Relaxed crystal structures

Be9Al2P8 (P-4), relaxed in r2SCAN:
{"group": "P-4", "cell": {"a": 5.174, "c": 10.402}, "sites": [["Al", "2g", 0, 0.5, 0.9962], ["Be", "2e", 0, 0, 0.256], ["Be", "2f", 0.5, 0.5, 0.2565], ["Be", "2g", 0, 0.5, 0.2661], ["Be", "2g", 0, 0.5, 0.5002], ["Be", "1d", 0.5, 0.5, 0.5], ["P", "4h", 0.2458, 0.2529, 0.1413], ["P", "4h", 0.2503, 0.7469, 0.3801]]}

Be9Al2As8 (P-4), relaxed in r2SCAN:
{"group": "P-4", "cell": {"a": 5.379, "c": 10.789}, "sites": [["Al", "2g", 0, 0.5, 0.9975], ["Be", "2e", 0, 0, 0.254], ["Be", "2f", 0.5, 0.5, 0.2569], ["Be", "2g", 0, 0.5, 0.2677], ["Be", "2g", 0, 0.5, 0.4975], ["Be", "1d", 0.5, 0.5, 0.5], ["As", "4h", 0.2472, 0.2526, 0.1408], ["As", "4h", 0.2514, 0.751, 0.3798]]}

Be11Al2C7 (R3m), relaxed in r2SCAN:
{"group": "R3m", "cell": {"a": 3.09, "c": 54.879}, "sites": [["C", "3a", 0, 0, 0], ["C", "3a", 0, 0, 0.7199], ["C", "3a", 0, 0, 0.4318], ["C", "3a", 0, 0, 0.1438], ["C", "3a", 0, 0, 0.8558], ["C", "3a", 0, 0, 0.5678], ["C", "3a", 0, 0, 0.2798], ["Al", "3a", 0, 0, 0.0346], ["Al", "3a", 0, 0, 0.9652], ["Be", "3a", 0, 0, 0.7539], ["Be", "3a", 0, 0, 0.4659], ["Be", "3a", 0, 0, 0.398], ["Be", "3a", 0, 0, 0.1779], ["Be", "3a", 0, 0, 0.11], ["Be", "3a", 0, 0, 0.8899], ["Be", "3a", 0, 0, 0.822], ["Be", "3a", 0, 0, 0.6019], ["Be", "3a", 0, 0, 0.534], ["Be", "3a", 0, 0, 0.246], ["Be", "3a", 0, 0, 0.6673]]}

Be10Al2C5N2 (R3m), relaxed in r2SCAN:
{"group": "R3m", "cell": {"a": 3.06, "c": 52.973}, "sites": [["C", "3a", 0, 0, 0], ["C", "3a", 0, 0, 0.3806], ["C", "3a", 0, 0, 0.7611], ["C", "3a", 0, 0, 0.1416], ["C", "3a", 0, 0, 0.5221], ["N", "3a", 0, 0, 0.9083], ["N", "3a", 0, 0, 0.6226], ["Al", "3a", 0, 0, 0.8737], ["Al", "3a", 0, 0, 0.5883], ["Be", "3a", 0, 0, 0.0346], ["Be", "3a", 0, 0, 0.3442], ["Be", "3a", 0, 0, 0.4151], ["Be", "3a", 0, 0, 0.7248], ["Be", "3a", 0, 0, 0.7956], ["Be", "3a", 0, 0, 0.1053], ["Be", "3a", 0, 0, 0.1761], ["Be", "3a", 0, 0, 0.4858], ["Be", "3a", 0, 0, 0.6543], ["Be", "3a", 0, 0, 0.9627]]}

Mg3AlN3 (P2/m), relaxed in r2SCAN:
{"group": "P2/m", "cell": {"a": 5.865, "b": 3.318, "c": 8.696, "beta": 103.04}, "sites": [["N", "1a", 0, 0, 0], ["N", "1e", 0.5, 0.5, 0], ["N", "2m", 0.1942, 0, 0.6365], ["N", "2n", 0.7337, 0.5, 0.6428], ["Mg", "2m", 0.2895, 0, 0.8834], ["Mg", "2n", 0.8005, 0.5, 0.8848], ["Al", "2m", 0.1305, 0, 0.3992], ["Mg", "2n", 0.6216, 0.5, 0.3807]]}

Be5AlC3 (R-3m), relaxed in r2SCAN:
{"group": "R-3m", "cell": {"a": 3.072, "c": 51.466}, "sites": [["Al", "6c", 0, 0, 0.0255], ["C", "6c", 0, 0, 0.7124], ["C", "6c", 0, 0, 0.4274], ["C", "6c", 0, 0, 0.1425], ["Be", "6c", 0, 0, 0.7486], ["Be", "6c", 0, 0, 0.3911], ["Be", "6c", 0, 0, 0.4637], ["Be", "6c", 0, 0, 0.1062], ["Be", "6c", 0, 0, 0.1787]]}

Be3AlC2 (P63/mmc), relaxed in r2SCAN:
{"group": "P6_3/mmc", "cell": {"a": 3.076, "c": 24.306}, "sites": [["Al", "4f", "2/3", "1/3", 0.1963], ["C", "4f", "1/3", "2/3", 0.0512], ["C", "4e", 0, 0, 0.1536], ["Be", "4f", "1/3", "2/3", 0.1281], ["Be", "4f", "1/3", "2/3", 0.9744], ["Be", "4e", 0, 0, 0.0769]]}

Be3AlC2 (P63/mmc), relaxed in PBEsol:
{"group": "P6_3/mmc", "cell": {"a": 3.066, "c": 24.303}, "sites": [["Al", "4f", "2/3", "1/3", 0.1963], ["C", "4f", "1/3", "2/3", 0.0511], ["C", "4e", 0, 0, 0.1532], ["Be", "4f", "1/3", "2/3", 0.1279], ["Be", "4f", "1/3", "2/3", 0.9744], ["Be", "4e", 0, 0, 0.0767]]}
